Relaxed structures: monolayer BiOBr on NbC(100)

The learned potential PET-MAD placed the sheet on the contact. DFT then relaxed the sheet and the contact's outer planes.

The sheet on a slab of the contact (Bi10Br10C32Nb32O10), relaxed in r2SCAN+rVV10:
94
Lattice="3.8985 7.7969 0 -7.7969 3.8985 0 0 0 29.8874" pbc="T T F"
C 0 0 7.068
C -3.899 1.949 7.068
C -0.975 2.924 7.068
C 1.949 3.898 7.068
C -4.873 4.873 7.068
C -1.949 5.848 7.068
C 0.975 6.822 7.068
C -2.924 8.772 7.068
Nb -1.949 0.975 7.263
Nb 0.975 1.949 7.263
Nb -5.848 2.924 7.263
Nb -2.924 3.898 7.263
Nb 0 4.873 7.263
Nb 2.924 5.848 7.263
Nb -3.899 6.822 7.263
Nb -0.975 7.797 7.263
C -1.949 0.975 9.311
C 0.975 1.949 9.311
C -5.848 2.924 9.311
C -2.924 3.898 9.311
C 0 4.873 9.311
C 2.924 5.848 9.311
C -3.899 6.822 9.311
C -0.975 7.797 9.311
Nb 0 0 9.48
Nb -3.899 1.949 9.48
Nb -0.975 2.924 9.48
Nb 1.949 3.898 9.48
Nb -4.873 4.873 9.48
Nb -1.949 5.848 9.48
Nb 0.975 6.822 9.48
Nb -2.924 8.772 9.48
Nb -1.949 0.975 11.576
Nb 0.975 1.949 11.576
Nb -5.848 2.924 11.576
Nb -2.924 3.898 11.576
Nb 0 4.873 11.576
Nb 2.924 5.848 11.576
Nb -3.899 6.822 11.576
Nb -0.975 7.797 11.576
C 0 0 11.722
C -3.899 1.949 11.722
C -0.975 2.924 11.722
C 1.949 3.898 11.722
C -4.873 4.873 11.722
C -1.949 5.848 11.722
C 0.975 6.822 11.722
C -2.924 8.772 11.722
Nb -3.897 1.952 13.769
Nb -0.977 2.925 13.77
Nb -7.788 3.898 13.792
Nb 1.94 3.899 13.794
Nb -4.871 4.872 13.769
Nb -1.951 5.846 13.77
Nb 0.976 6.832 13.794
Nb -2.924 8.763 13.793
C -1.944 0.983 13.937
C 0.974 1.949 13.935
C -2.924 3.899 13.901
C -0.008 4.879 13.939
C -3.904 6.814 13.937
C -0.974 7.797 13.935
C -1.941 10.715 13.935
C 2.924 5.848 13.972
Br 1.075 3.86 17.047
Br 0.987 7.708 17.049
Br -6.853 3.898 17.053
Br -2.887 3.874 17.137
Br -2.873 7.84 17.052
Bi -0.94 1.922 18.715
Bi -4.839 5.832 18.715
Bi -0.935 5.826 18.715
Bi -4.839 9.724 18.701
Bi -0.946 9.724 18.716
O -2.893 1.919 19.942
O -4.847 3.88 19.942
O -0.932 3.873 19.942
O -6.788 5.827 19.936
O -2.887 5.834 19.942
O 1.007 5.82 19.941
O -4.834 7.774 19.941
O -0.941 7.775 19.936
O 2.952 7.777 19.942
O -2.888 9.73 19.942
Bi -6.788 3.875 21.203
Bi -2.89 3.877 21.198
Bi 1.008 3.878 21.203
Bi -2.891 7.774 21.203
Bi 1.01 7.776 21.203
Br -0.945 1.93 22.78
Br -4.835 5.823 22.78
Br -0.944 5.821 22.78
Br -4.839 9.724 22.782
Br -0.938 9.729 22.78

The sheet on a slab of the contact (Bi10Br10C40Nb40O10), relaxed in r2SCAN+rVV10:
110
Lattice="3.8985 7.7969 0 -7.7969 3.8985 0 0 0 32.1472" pbc="T T F"
C -1.949 0.975 7.071
C 0.975 1.949 7.071
C -5.848 2.924 7.071
C -2.924 3.898 7.071
C 0 4.873 7.071
C 2.924 5.848 7.071
C -3.899 6.822 7.071
C -0.975 7.797 7.071
Nb 0 0 7.278
Nb -3.899 1.949 7.278
Nb -0.975 2.924 7.278
Nb 1.949 3.898 7.278
Nb -4.873 4.873 7.278
Nb -1.949 5.848 7.278
Nb 0.975 6.822 7.278
Nb -2.924 8.772 7.278
C 0 0 9.403
Nb -1.949 0.975 9.409
C -3.899 1.949 9.403
Nb 0.975 1.949 9.409
Nb -5.848 2.924 9.409
C -0.975 2.924 9.403
Nb -2.924 3.898 9.409
C 1.949 3.898 9.403
C -4.873 4.873 9.403
Nb 0 4.873 9.409
C -1.949 5.848 9.403
Nb 2.924 5.848 9.409
Nb -3.899 6.822 9.409
C 0.975 6.822 9.403
Nb -0.975 7.797 9.409
C -2.924 8.772 9.403
Nb 0 0 11.674
C -1.949 0.975 11.673
Nb -3.899 1.949 11.674
C 0.975 1.949 11.673
C -5.848 2.924 11.673
Nb -0.975 2.924 11.674
C -2.924 3.898 11.673
Nb 1.949 3.898 11.674
Nb -4.873 4.873 11.674
C 0 4.873 11.673
Nb -1.949 5.848 11.674
C 2.924 5.848 11.673
C -3.899 6.822 11.673
Nb 0.975 6.822 11.674
C -0.975 7.797 11.673
Nb -2.924 8.772 11.674
C 0 0 13.942
C -3.899 1.949 13.942
C -0.975 2.924 13.942
C 1.949 3.898 13.942
C -4.873 4.873 13.942
C -1.949 5.848 13.942
C 0.975 6.822 13.942
C -2.924 8.772 13.942
Nb -1.949 0.975 13.951
Nb 0.975 1.949 13.951
Nb -5.848 2.924 13.951
Nb -2.924 3.898 13.951
Nb 0 4.873 13.951
Nb 2.924 5.848 13.951
Nb -3.899 6.822 13.951
Nb -0.975 7.797 13.951
Nb -3.897 1.952 16.068
Nb -0.978 2.925 16.069
Nb -7.785 3.897 16.096
Nb 1.938 3.899 16.099
Nb -4.871 4.872 16.068
Nb -1.95 5.846 16.069
Nb 0.977 6.834 16.099
Nb -2.925 8.76 16.096
C -1.942 0.985 16.249
C 0.974 1.948 16.246
C -2.925 3.899 16.212
C -3.905 6.812 16.25
C -0.974 7.797 16.246
C -1.939 10.714 16.247
C -0.01 4.879 16.252
C -4.872 9.746 16.284
Br 1.109 3.84 19.305
Br -6.837 3.881 19.317
Br 1.007 7.677 19.307
Br -2.849 7.826 19.316
Br -2.861 3.851 19.404
Bi -0.916 1.899 20.973
Bi -4.815 5.812 20.973
Bi -0.909 5.805 20.972
Bi -4.815 9.703 20.957
Bi -0.924 9.702 20.974
O -2.87 1.896 22.201
O -4.824 3.859 22.201
O -0.906 3.851 22.201
O -6.764 5.806 22.193
O -2.862 5.814 22.201
O 1.03 5.799 22.2
O -4.809 7.752 22.2
O -0.917 7.754 22.193
O 2.975 7.757 22.201
O -2.864 9.709 22.201
Bi -6.763 3.854 23.461
Bi -2.866 3.856 23.455
Bi 1.032 3.857 23.462
Bi -2.868 7.753 23.461
Bi 1.035 7.755 23.462
Br -0.922 1.909 25.038
Br -4.809 5.801 25.038
Br -0.92 5.799 25.039
Br -4.814 9.704 25.041
Br -0.914 9.709 25.038
